Relaxed structures: Pnma Fe3C(010) on Cmc21 MoP2(010)

2 cells of Fe3C(010) on 3 of MoP2(010), with [100] along [001]; the film is strained by +4.3% and −3.4% in the plane and −0.5% along its normal. The learned potential PET-MAD placed the film on the substrate, for up to three pairs of terminations. DFT then relaxed up to 6 Å on each side of the interface, with the rest of the substrate held and the rest of the film rigid, and the same atoms of each slab alone.

The interface (16 C, 48 Fe, 18 Mo and 36 P atoms), relaxed in r2SCAN+rVV10:
118
Lattice="0 4.9901 0 -9.467 0 0 0 0 43.2" pbc="T T F"
P -7.896 3.589 7.353
P -4.74 3.589 7.353
P -1.584 3.589 7.353
Mo -6.314 4.972 8.706
Mo -3.158 4.972 8.706
Mo -0.003 4.972 8.706
P -7.892 1.905 8.755
P -4.737 1.905 8.755
P -1.581 1.905 8.755
P -7.893 4.399 10.438
P -4.737 4.399 10.438
P -1.581 4.399 10.438
Mo -6.316 2.489 10.669
Mo -3.16 2.489 10.669
Mo -0.005 2.489 10.669
P -7.896 1.008 11.875
P -4.74 1.008 11.875
P -1.584 1.008 11.875
P -6.311 3.476 12.967
P -3.156 3.476 12.967
P 0 3.476 12.967
Mo -7.889 0 14.165
Mo -4.734 0 14.165
Mo -1.578 0 14.165
P -6.311 1.903 14.436
P -3.156 1.903 14.436
P 0 1.903 14.436
P -6.311 4.398 15.984
P -3.156 4.398 15.984
P 0 4.398 15.984
Mo -7.889 2.495 16.255
Mo -4.734 2.495 16.255
Mo -1.578 2.495 16.255
P -6.311 0.981 17.453
P -3.156 0.981 17.453
P 0 0.981 17.453
P -7.898 3.515 18.531
P -1.617 3.492 18.534
P -4.774 3.482 18.565
Mo -0.041 0.006 19.738
Mo -6.342 0.004 19.783
Mo -3.207 4.985 19.76
P -7.907 1.907 19.958
P -4.769 1.905 20.046
P -1.651 1.878 19.956
P -1.645 4.327 21.535
P -7.974 4.324 21.572
Mo -0.068 2.507 21.672
P -4.743 4.347 21.666
Mo -6.378 2.456 21.815
Mo -3.221 2.503 21.801
P -8.041 1.131 22.898
P -1.753 0.927 22.992
P -5.578 0.63 23.365
Fe -3.658 4.733 23.989
Fe -4.565 2.432 24.105
Fe -8.485 4.179 24.053
Fe -0.151 1.84 24.255
Fe -7.095 1.499 24.946
Fe -6.202 4.015 24.945
Fe -1.428 4.055 24.888
Fe -2.387 1.553 25.069
Fe -4.72 0.791 26.069
Fe -9.404 0.681 26.238
C -0.978 2.384 26.218
C -5.757 2.47 26.205
Fe -8.658 3.223 26.197
Fe -3.939 3.322 26.169
C -7.575 4.905 26.186
C -2.91 4.957 26.202
Fe -1.557 3.962 27.321
Fe -7.123 1.481 27.362
Fe -2.415 1.508 27.413
Fe -6.267 3.99 27.39
Fe -4.79 2.197 28.196
Fe -0.026 2.226 28.234
Fe -3.915 4.729 28.216
Fe -8.637 4.702 28.253
Fe -6.286 0.436 29.433
Fe -1.553 0.436 29.433
C -8.177 1.252 29.433
C -3.443 1.252 29.433
Fe -7.109 2.932 29.433
Fe -2.376 2.932 29.433
C -5.219 3.747 29.433
C -0.485 3.747 29.433
Fe -4.745 2.249 30.657
Fe -0.012 2.249 30.657
Fe -8.65 4.744 30.657
Fe -3.917 4.744 30.657
Fe -7.112 1.502 31.453
Fe -2.378 1.502 31.453
Fe -6.284 3.997 31.453
Fe -1.55 3.997 31.453
C -7.586 0.003 32.677
C -2.852 0.003 32.677
Fe -4.743 0.819 32.677
Fe -0.009 0.819 32.677
C -5.81 2.498 32.677
C -1.076 2.498 32.677
Fe -8.653 3.314 32.677
Fe -3.919 3.314 32.677
Fe -7.112 1.502 33.901
Fe -2.378 1.502 33.901
Fe -6.284 3.997 33.901
Fe -1.55 3.997 33.901
Fe -4.745 2.249 34.697
Fe -0.012 2.249 34.697
Fe -8.65 4.744 34.697
Fe -3.917 4.744 34.697
Fe -6.286 0.436 35.922
Fe -1.553 0.436 35.922
C -8.177 1.252 35.922
C -3.443 1.252 35.922
Fe -7.109 2.932 35.922
Fe -2.376 2.932 35.922
C -5.219 3.747 35.922
C -0.485 3.747 35.922

The strained slab of Pnma Fe3C(010) alone (16 C and 48 Fe atoms), relaxed in r2SCAN+rVV10:
64
Lattice="0 4.9901 0 -9.467 0 0 0 0 25.6" pbc="T T F"
Fe -4.955 2.002 6.929
Fe -0.222 2.002 6.929
Fe -8.58 4.497 6.929
Fe -3.846 4.497 6.929
Fe -7.218 1.471 7.749
Fe -2.485 1.471 7.749
Fe -6.315 3.966 7.749
Fe -1.581 3.966 7.749
Fe -4.784 0.698 8.885
Fe -0.05 0.698 8.885
Fe -8.75 3.192 8.888
Fe -4.017 3.192 8.888
C -5.831 2.374 8.998
C -1.097 2.374 8.998
C -7.703 4.869 8.996
C -2.97 4.869 8.996
Fe -7.202 1.417 10.147
Fe -2.469 1.417 10.147
Fe -6.333 3.912 10.147
Fe -1.6 3.912 10.147
Fe -4.838 2.14 10.974
Fe -0.104 2.14 10.974
Fe -8.699 4.636 10.974
Fe -3.966 4.636 10.974
Fe -6.356 0.37 12.188
Fe -1.623 0.37 12.188
C -8.247 1.186 12.188
C -3.513 1.186 12.188
Fe -7.18 2.865 12.188
Fe -2.446 2.865 12.188
C -5.289 3.681 12.188
C -0.556 3.681 12.188
Fe -4.815 2.182 13.412
Fe -0.082 2.182 13.412
Fe -8.721 4.677 13.412
Fe -3.987 4.677 13.412
Fe -7.182 1.435 14.208
Fe -2.449 1.435 14.208
Fe -6.354 3.93 14.208
Fe -1.621 3.93 14.208
Fe -4.813 0.752 15.432
Fe -0.079 0.752 15.432
C -5.88 2.431 15.432
C -1.147 2.431 15.432
Fe -8.723 3.247 15.432
Fe -3.99 3.247 15.432
C -7.656 4.926 15.432
C -2.922 4.926 15.432
Fe -7.182 1.435 16.657
Fe -2.449 1.435 16.657
Fe -6.354 3.93 16.657
Fe -1.621 3.93 16.657
Fe -4.815 2.182 17.453
Fe -0.082 2.182 17.453
Fe -8.721 4.677 17.453
Fe -3.987 4.677 17.453
Fe -6.356 0.37 18.677
Fe -1.623 0.37 18.677
C -8.247 1.186 18.677
C -3.513 1.186 18.677
Fe -7.18 2.865 18.677
Fe -2.446 2.865 18.677
C -5.289 3.681 18.677
C -0.556 3.681 18.677

The interface (16 C, 48 Fe, 18 Mo and 36 P atoms), relaxed in r2SCAN+rVV10:
118
Lattice="0 4.9901 0 -9.467 0 0 0 0 43.2" pbc="T T F"
P -7.896 3.589 7.065
P -4.74 3.589 7.065
P -1.584 3.589 7.065
Mo -6.314 4.972 8.418
Mo -3.158 4.972 8.418
Mo -0.003 4.972 8.418
P -7.892 1.905 8.467
P -4.737 1.905 8.467
P -1.581 1.905 8.467
P -7.893 4.399 10.15
P -4.737 4.399 10.15
P -1.581 4.399 10.15
Mo -6.316 2.489 10.381
Mo -3.16 2.489 10.381
Mo -0.005 2.489 10.381
P -7.896 1.008 11.587
P -4.74 1.008 11.587
P -1.584 1.008 11.587
P -6.311 3.476 12.679
P -3.156 3.476 12.679
P 0 3.476 12.679
Mo -7.889 0 13.877
Mo -4.734 0 13.877
Mo -1.578 0 13.877
P -6.311 1.903 14.148
P -3.156 1.903 14.148
P 0 1.903 14.148
P -6.311 4.398 15.696
P -3.156 4.398 15.696
P 0 4.398 15.696
Mo -7.889 2.495 15.966
Mo -4.734 2.495 15.966
Mo -1.578 2.495 15.966
P -6.311 0.981 17.165
P -3.156 0.981 17.165
P 0 0.981 17.165
P -1.58 3.538 18.229
P -7.878 3.519 18.271
P -4.742 3.522 18.261
Mo -9.445 0.034 19.466
Mo -6.313 0.033 19.522
Mo -3.171 0.036 19.462
P -1.597 1.911 19.634
P -7.873 1.938 19.719
P -4.748 1.946 19.722
P -1.549 4.323 21.189
Mo -3.157 2.54 21.445
Mo -0.029 2.528 21.425
P -4.795 4.447 21.387
Mo -6.316 2.566 21.526
P -7.82 4.466 21.458
P -1.674 1.022 22.423
P -4.556 1.114 22.875
P -8.123 1.565 23.17
Fe -6.659 4.735 23.804
Fe -0.904 2.229 24.121
Fe -6.075 2.316 24.1
Fe -1.793 4.616 24.198
Fe -3.481 2.815 24.937
Fe -4.188 0.377 25.001
Fe -8.853 0.382 25.077
Fe -8.188 2.906 25.131
C -5.235 3.729 25.213
C -2.379 1.201 25.355
C -0.475 3.754 25.392
C -7.098 1.249 25.465
Fe -6.594 4.615 26.338
Fe -5.669 2.136 26.431
Fe -0.975 2.133 26.475
Fe -1.957 4.603 26.504
Fe -3.356 1.467 27.212
Fe -8.96 3.936 27.245
Fe -4.228 3.929 27.205
Fe -8.105 1.412 27.255
Fe -5.797 0.713 28.441
C -9.465 2.386 28.448
C -4.726 2.385 28.432
Fe -6.549 3.224 28.425
C -2.906 4.89 28.448
Fe -1.064 0.717 28.476
Fe -1.839 3.211 28.49
C -7.627 4.876 28.467
Fe -8.134 1.428 29.675
Fe -3.4 1.428 29.675
Fe -8.962 3.923 29.675
Fe -4.229 3.923 29.675
Fe -5.767 2.175 30.471
Fe -1.034 2.175 30.471
Fe -6.595 4.67 30.471
Fe -1.862 4.67 30.471
Fe -8.96 0.363 31.695
Fe -4.226 0.363 31.695
C -7.069 1.179 31.695
C -2.336 1.179 31.695
Fe -8.136 2.858 31.695
Fe -3.403 2.858 31.695
C -5.293 3.674 31.695
C -0.56 3.674 31.695
Fe -5.767 2.175 32.92
Fe -1.034 2.175 32.92
Fe -6.595 4.67 32.92
Fe -1.862 4.67 32.92
Fe -8.134 1.428 33.715
Fe -3.4 1.428 33.715
Fe -8.962 3.923 33.715
Fe -4.229 3.923 33.715
Fe -5.77 0.745 34.94
Fe -1.036 0.745 34.94
C -9.436 2.424 34.94
C -4.702 2.424 34.94
Fe -6.593 3.24 34.94
Fe -1.859 3.24 34.94
C -7.66 4.919 34.94
C -2.927 4.919 34.94
Fe -8.134 1.428 36.164
Fe -3.4 1.428 36.164
Fe -8.962 3.923 36.164
Fe -4.229 3.923 36.164

The strained slab of Pnma Fe3C(010) alone (16 C and 48 Fe atoms), relaxed in r2SCAN+rVV10:
64
Lattice="0 4.9901 0 -9.467 0 0 0 0 25.6" pbc="T T F"
Fe -5.8 2.292 6.866
Fe -1.066 2.292 6.866
Fe -6.591 4.787 6.867
Fe -1.858 4.787 6.867
Fe -8.956 0.456 7.806
Fe -4.223 0.456 7.806
Fe -8.168 2.951 7.806
Fe -3.435 2.951 7.806
C -7.186 1.295 7.967
C -2.453 1.295 7.967
C -5.205 3.79 7.967
C -0.471 3.79 7.967
Fe -5.724 2.166 9.179
Fe -0.99 2.166 9.179
Fe -6.668 4.661 9.179
Fe -1.934 4.661 9.179
Fe -8.122 1.518 9.963
Fe -3.389 1.518 9.963
Fe -9.003 4.013 9.963
Fe -4.269 4.013 9.963
Fe -5.817 0.787 11.196
Fe -1.084 0.787 11.196
C -4.746 2.449 11.18
C -0.013 2.449 11.18
Fe -6.574 3.282 11.196
Fe -1.84 3.282 11.196
C -7.645 4.944 11.179
C -2.911 4.944 11.179
Fe -8.148 1.492 12.402
Fe -3.415 1.492 12.402
Fe -8.976 3.987 12.402
Fe -4.243 3.987 12.402
Fe -5.781 2.239 13.198
Fe -1.048 2.239 13.198
Fe -6.609 4.734 13.198
Fe -1.876 4.734 13.198
Fe -8.974 0.427 14.422
Fe -4.24 0.427 14.422
C -7.083 1.242 14.422
C -2.35 1.242 14.422
Fe -8.15 2.922 14.422
Fe -3.417 2.922 14.422
C -5.308 3.737 14.422
C -0.574 3.737 14.422
Fe -5.781 2.239 15.647
Fe -1.048 2.239 15.647
Fe -6.609 4.734 15.647
Fe -1.876 4.734 15.647
Fe -8.148 1.492 16.442
Fe -3.415 1.492 16.442
Fe -8.976 3.987 16.442
Fe -4.243 3.987 16.442
Fe -5.784 0.809 17.667
Fe -1.05 0.809 17.667
C -9.45 2.488 17.667
C -4.717 2.488 17.667
Fe -6.607 3.304 17.667
Fe -1.874 3.304 17.667
C -7.674 4.983 17.667
C -2.941 4.983 17.667
Fe -8.148 1.492 18.891
Fe -3.415 1.492 18.891
Fe -8.976 3.987 18.891
Fe -4.243 3.987 18.891
